Relaxed structures: MoSi2N4 on HfS2

In the stack, the two sheets are strained by up to about 3% to share a cell.

The stack (Hf4Mo7N28S8Si14), relaxed in r2SCAN+rVV10:
61
Lattice="7.456 0 0 -3.728 6.4571 0 0 0 27.1475" pbc="T T F"
S 0 2.152 7.053
S 3.728 2.153 7.051
S -1.864 5.381 7.052
S 1.864 5.381 7.052
Hf 0 -0.001 8.441
Hf 3.729 0.001 8.442
Hf 1.864 3.229 8.442
Hf 5.591 3.229 8.442
S 1.866 1.075 9.828
S 5.591 1.078 9.83
S 0.001 4.305 9.831
S 3.727 4.304 9.832
N 4.038 2.322 13.142
N -0.756 3.243 13.146
N 1.908 4.168 13.143
N -2.884 5.091 13.147
N -0.224 6.013 13.142
N 6.17 0.476 13.15
N 1.374 1.401 13.153
Si 4.571 0.785 13.669
Si -0.223 1.708 13.674
Si 2.441 2.631 13.671
Si 5.103 3.552 13.669
Si 0.309 4.475 13.667
Si 2.974 5.396 13.671
Si -1.82 6.321 13.672
N 4.57 0.785 15.399
N -0.223 1.708 15.403
N 2.441 2.631 15.4
N 5.103 3.552 15.4
N 0.31 4.475 15.398
N 2.973 5.396 15.401
N -1.82 6.32 15.401
Mo 0.31 0.17 16.668
Mo 2.973 1.093 16.667
Mo 5.635 2.015 16.668
Mo 0.842 2.938 16.667
Mo 3.506 3.86 16.668
Mo -1.288 4.782 16.667
Mo 1.375 5.704 16.667
N 4.571 0.784 17.935
N -0.223 1.708 17.936
N 2.44 2.63 17.936
N 5.103 3.552 17.936
N 0.31 4.475 17.935
N 2.973 5.397 17.936
N -1.82 6.319 17.935
Si 4.571 0.784 19.665
Si -0.222 1.707 19.665
Si 2.441 2.63 19.665
Si 5.104 3.552 19.665
Si 0.31 4.475 19.665
Si 2.973 5.397 19.666
Si -1.82 6.32 19.665
N 6.169 0.477 20.191
N 1.376 1.4 20.191
N 4.038 2.322 20.19
N -0.755 3.244 20.19
N 1.907 4.167 20.191
N -2.885 5.089 20.191
N -0.223 6.012 20.19
